Relaxed surfaces of Ni6Ga2Zn3Rh (P1)

Miller indices refer to the conventional cell with roughly a = 5.0 Å, b = 5.4 Å, c = 6.3 Å, alpha = 89.8°, beta = 82.7°, gamma = 122.5°. A slab's termination, or an adsorbate's site, needn't be the most stable one. Unless it was free, the lattice is the bulk crystal's, which may come from another functional.

A (001) slab (4 Ga, 12 Ni, 2 Rh and 6 Zn atoms), relaxed in RPBE with the first 8 atoms held:
24
Lattice="5.1318 0 0 2.1732 4.6512 0 0 0 24.9312" pbc="T T F"
Zn 2.219 1.533 11.36
Rh 4.799 1.536 11.405
Ni 3.295 3.889 11.408
Zn 5.887 3.871 11.41
Ni 2.749 0.237 13.522
Zn 3.731 2.565 13.527
Ga 0.215 0.264 13.592
Ni 6.342 2.593 13.579
Zn 2.921 1.983 7.022
Ga 6.668 4.345 7.138
Ni 5.494 2.031 7.327
Ni 4.088 4.287 7.275
Ni 3.339 0.603 9.22
Ni 0.777 0.561 9.261
Ni 1.81 2.915 9.272
Ga 4.341 2.951 9.32
Ni 1.597 1.133 15.581
Ni 4.131 1.146 15.613
Ga 5.201 3.528 15.6
Ni 2.616 3.459 15.666
Rh 5.609 2.128 17.629
Ni 4.117 4.422 17.613
Zn 3.029 2.071 17.848
Zn 6.718 4.455 17.923

A (001) slab with C added as an adsorbate (1 C, 4 Ga, 12 Ni, 2 Rh and 6 Zn atoms), relaxed in RPBE with the first 16 atoms held:
25
Lattice="5.1318 0 0 2.1732 4.6512 0 0 0 24.9312" pbc="T T F"
Zn 2.921 1.983 5.772
Ga 6.668 4.345 5.888
Ni 4.088 4.287 6.025
Ni 5.494 2.031 6.077
Ni 0.777 0.561 8.011
Ni 3.339 0.603 7.97
Ni 1.81 2.915 8.022
Ga 4.341 2.951 8.07
Zn 2.219 1.533 10.11
Rh 4.799 1.536 10.155
Ni 3.295 3.889 10.158
Zn 5.887 3.871 10.16
Ni 2.749 0.237 12.272
Ga 0.215 0.264 12.342
Zn 3.731 2.565 12.277
Ni 6.342 2.593 12.329
Ni 1.581 1.108 14.339
Ga 5.15 3.502 14.343
Ni 4.11 1.117 14.378
Ni 2.561 3.458 14.42
Zn 2.886 1.982 16.518
Rh 5.478 2.021 16.502
Ni 3.945 4.38 16.473
Zn 6.606 4.375 16.706
C 4.764 3.283 17.586

A (001) slab with C added as an adsorbate (1 C, 4 Ga, 12 Ni, 2 Rh and 6 Zn atoms), relaxed in RPBE with the first 16 atoms held:
25
Lattice="5.1318 0 0 2.1732 4.6512 0 0 0 24.9312" pbc="T T F"
Zn 2.921 1.983 5.772
Ga 6.668 4.345 5.888
Ni 4.088 4.287 6.025
Ni 5.494 2.031 6.077
Ni 0.777 0.561 8.011
Ni 3.339 0.603 7.97
Ni 1.81 2.915 8.022
Ga 4.341 2.951 8.07
Zn 2.219 1.533 10.11
Rh 4.799 1.536 10.155
Ni 3.295 3.889 10.158
Zn 5.887 3.871 10.16
Ni 2.749 0.237 12.272
Ga 0.215 0.264 12.342
Zn 3.731 2.565 12.277
Ni 6.342 2.593 12.329
Ni 1.568 1.099 14.326
Ga 5.155 3.528 14.346
Ni 4.122 1.125 14.364
Ni 2.57 3.437 14.424
Zn 2.889 1.927 16.503
Rh 5.443 1.904 16.521
Ni 3.93 4.234 16.516
Zn 6.471 4.226 16.788
C 0.945 0.665 17.683
